Relaxed surfaces of ErCuAs2 (P4/nmm)

Miller indices refer to the conventional cell with roughly a = 3.9 Å, c = 9.8 Å. A slab's termination, or an adsorbate's site, needn't be the most stable one. Unless it was free, the lattice is the bulk crystal's, which may come from another functional.

A (102) slab (12 As, 6 Cu and 6 Er atoms), relaxed in RPBE:
24
Lattice="3.923 0 0 0 12.6495 0 0 0 22.9729" pbc="T T F"
As 0.981 4.249 7.583
Cu 0.981 10.707 7.943
Er 0.981 1.392 8.053
As 0.981 8.315 8.066
As 2.942 12.055 8.388
As 2.942 3.447 9.063
Er 2.942 6.386 9.145
Cu 2.942 9.457 9.16
Cu 0.981 8.381 10.655
Er 0.981 11.581 10.765
As 0.981 2.009 10.855
As 0.981 5.892 11.242
As 2.942 9.674 11.731
As 2.942 0.908 12.118
Er 2.942 3.986 12.207
Cu 2.942 7.185 12.318
Cu 0.981 6.109 13.813
Er 0.981 9.18 13.828
As 0.981 12.119 13.91
As 0.981 3.511 14.585
Er 2.942 1.525 14.92
As 2.942 7.251 14.907
Cu 2.942 4.859 15.03
As 2.942 11.317 15.39

A (102) slab with H added as an adsorbate (24 As, 12 Cu, 12 Er and 1 H atoms), relaxed in RPBE with the first 26 atoms held:
49
Lattice="7.8459 0 0 0 12.6495 0 0 0 22.9729" pbc="T T F"
As 0.981 4.249 6.333
As 4.904 4.249 6.333
Cu 0.981 10.707 6.693
Cu 4.904 10.707 6.693
Er 0.981 1.392 6.803
Er 4.904 1.392 6.803
As 0.981 8.315 6.816
As 4.904 8.315 6.816
As 2.942 12.055 7.138
As 6.865 12.055 7.138
As 2.942 3.447 7.813
As 6.865 3.447 7.813
Er 2.942 6.386 7.895
Er 6.865 6.386 7.895
Cu 2.942 9.457 7.91
Cu 6.865 9.457 7.91
Cu 0.981 8.381 9.405
Cu 4.904 8.381 9.405
Er 0.981 11.581 9.515
Er 4.904 11.581 9.515
As 0.981 2.009 9.605
As 4.904 2.009 9.605
As 0.981 5.892 9.992
As 4.904 5.892 9.992
As 2.942 9.674 10.481
As 6.865 9.674 10.481
As 2.934 0.943 10.912
As 6.871 0.943 10.912
Er 2.954 3.987 10.975
Er 6.854 3.987 10.975
Cu 2.947 7.178 11.064
Cu 6.86 7.178 11.064
Cu 0.981 6.112 12.571
Cu 4.904 6.098 12.579
Er 0.98 9.15 12.558
Er 4.904 9.189 12.572
As 0.98 12.08 12.607
As 4.903 12.133 12.684
As 0.98 3.611 13.145
As 4.903 3.444 13.379
As 2.947 7.243 13.656
As 6.86 7.243 13.656
Er 2.743 1.535 13.845
Er 7.062 1.535 13.846
Cu 2.979 4.848 13.795
Cu 6.828 4.848 13.795
As 2.935 11.273 14.096
As 6.87 11.273 14.096
H 0.978 1.327 15.073

A (102) slab with H added as an adsorbate (24 As, 12 Cu, 12 Er and 1 H atoms), relaxed in RPBE with the first 26 atoms held:
49
Lattice="7.8459 0 0 0 12.6495 0 0 0 22.9729" pbc="T T F"
As 0.981 4.249 6.333
As 4.904 4.249 6.333
Cu 0.981 10.707 6.693
Cu 4.904 10.707 6.693
Er 0.981 1.392 6.803
Er 4.904 1.392 6.803
As 0.981 8.315 6.816
As 4.904 8.315 6.816
As 2.942 12.055 7.138
As 6.865 12.055 7.138
As 2.942 3.447 7.813
As 6.865 3.447 7.813
Er 2.942 6.386 7.895
Er 6.865 6.386 7.895
Cu 2.942 9.457 7.91
Cu 6.865 9.457 7.91
Cu 0.981 8.381 9.405
Cu 4.904 8.381 9.405
Er 0.981 11.581 9.515
Er 4.904 11.581 9.515
As 0.981 2.009 9.605
As 4.904 2.009 9.605
As 0.981 5.892 9.992
As 4.904 5.892 9.992
As 2.942 9.674 10.481
As 6.865 9.674 10.481
As 6.772 0.839 10.926
As 2.909 0.926 10.852
Er 6.867 3.965 10.949
Er 2.935 3.973 10.959
Cu 2.943 7.179 11.064
Cu 6.856 7.179 11.064
As 4.937 12.203 12.547
Cu 0.976 6.082 12.565
Cu 4.901 6.095 12.561
Er 0.979 9.148 12.58
Er 4.906 9.183 12.583
As 0.916 12.06 12.736
As 0.985 3.471 13.336
As 4.884 3.484 13.343
Er 2.939 1.446 13.681
Er 6.841 1.532 13.685
As 2.946 7.22 13.651
As 6.86 7.224 13.654
Cu 2.935 4.83 13.786
Cu 6.859 4.826 13.771
As 6.703 11.319 14.104
As 2.584 11.17 14.46
H 1.436 10.874 15.482

A (102) slab with CH3 added as an adsorbate (24 As, 1 C, 12 Cu, 12 Er and 3 H atoms), relaxed in RPBE with the first 26 atoms held:
52
Lattice="7.8459 0 0 0 12.6495 0 0 0 22.9729" pbc="T T F"
As 0.981 4.249 6.333
As 4.904 4.249 6.333
Cu 0.981 10.707 6.693
Cu 4.904 10.707 6.693
Er 0.981 1.392 6.803
Er 4.904 1.392 6.803
As 0.981 8.315 6.816
As 4.904 8.315 6.816
As 2.942 12.055 7.138
As 6.865 12.055 7.138
As 2.942 3.447 7.813
As 6.865 3.447 7.813
Er 2.942 6.386 7.895
Er 6.865 6.386 7.895
Cu 2.942 9.457 7.91
Cu 6.865 9.457 7.91
Cu 0.981 8.381 9.405
Cu 4.904 8.381 9.405
Er 0.981 11.581 9.515
Er 4.904 11.581 9.515
As 0.981 2.009 9.605
As 4.904 2.009 9.605
As 0.981 5.892 9.992
As 4.904 5.892 9.992
As 2.942 9.674 10.481
As 6.865 9.674 10.481
As 2.951 0.943 10.916
As 6.856 0.942 10.915
Er 2.929 3.983 10.973
Er 6.878 3.984 10.973
Cu 2.942 7.177 11.06
Cu 6.865 7.177 11.06
Cu 0.981 6.107 12.566
Cu 4.904 6.126 12.583
Er 0.981 9.195 12.567
Er 4.904 9.153 12.556
As 4.903 12.09 12.62
As 0.979 12.145 12.677
As 4.904 3.612 13.13
As 0.98 3.435 13.398
As 2.932 7.241 13.657
As 6.876 7.241 13.657
Cu 2.904 4.848 13.778
Cu 6.903 4.849 13.778
Er 3.156 1.54 13.884
Er 6.651 1.54 13.883
As 2.933 11.262 14.088
As 6.87 11.262 14.088
C 4.902 1.446 15.781
H 4.061 2.036 16.216
H 5.758 2.01 16.223
H 4.887 0.474 16.3

A (102) slab with CH3 added as an adsorbate (24 As, 1 C, 12 Cu, 12 Er and 3 H atoms), relaxed in RPBE with the first 26 atoms held:
52
Lattice="7.8459 0 0 0 12.6495 0 0 0 22.9729" pbc="T T F"
As 0.981 4.249 6.333
As 4.904 4.249 6.333
Cu 0.981 10.707 6.693
Cu 4.904 10.707 6.693
Er 0.981 1.392 6.803
Er 4.904 1.392 6.803
As 0.981 8.315 6.816
As 4.904 8.315 6.816
As 2.942 12.055 7.138
As 6.865 12.055 7.138
As 2.942 3.447 7.813
As 6.865 3.447 7.813
Er 2.942 6.386 7.895
Er 6.865 6.386 7.895
Cu 2.942 9.457 7.91
Cu 6.865 9.457 7.91
Cu 0.981 8.381 9.405
Cu 4.904 8.381 9.405
Er 0.981 11.581 9.515
Er 4.904 11.581 9.515
As 0.981 2.009 9.605
As 4.904 2.009 9.605
As 0.981 5.892 9.992
As 4.904 5.892 9.992
As 2.942 9.674 10.481
As 6.865 9.674 10.481
As 2.908 0.925 10.849
As 6.772 0.821 10.936
Er 6.868 3.958 10.949
Er 2.933 3.968 10.958
Cu 2.945 7.176 11.063
Cu 6.853 7.18 11.064
As 4.937 12.221 12.511
Cu 0.974 6.074 12.562
Cu 4.901 6.094 12.565
Er 0.987 9.134 12.56
Er 4.884 9.2 12.61
As 0.913 12.013 12.832
As 0.985 3.462 13.34
As 4.885 3.484 13.345
Er 2.946 1.426 13.682
Er 6.84 1.528 13.688
As 2.941 7.209 13.652
As 6.859 7.223 13.653
Cu 2.931 4.819 13.785
Cu 6.861 4.822 13.771
As 6.63 11.321 14.137
As 2.716 11.139 14.474
H 1.101 9.636 15.977
C 1.696 10.542 16.145
H 1.062 11.346 16.534
H 2.487 10.312 16.874
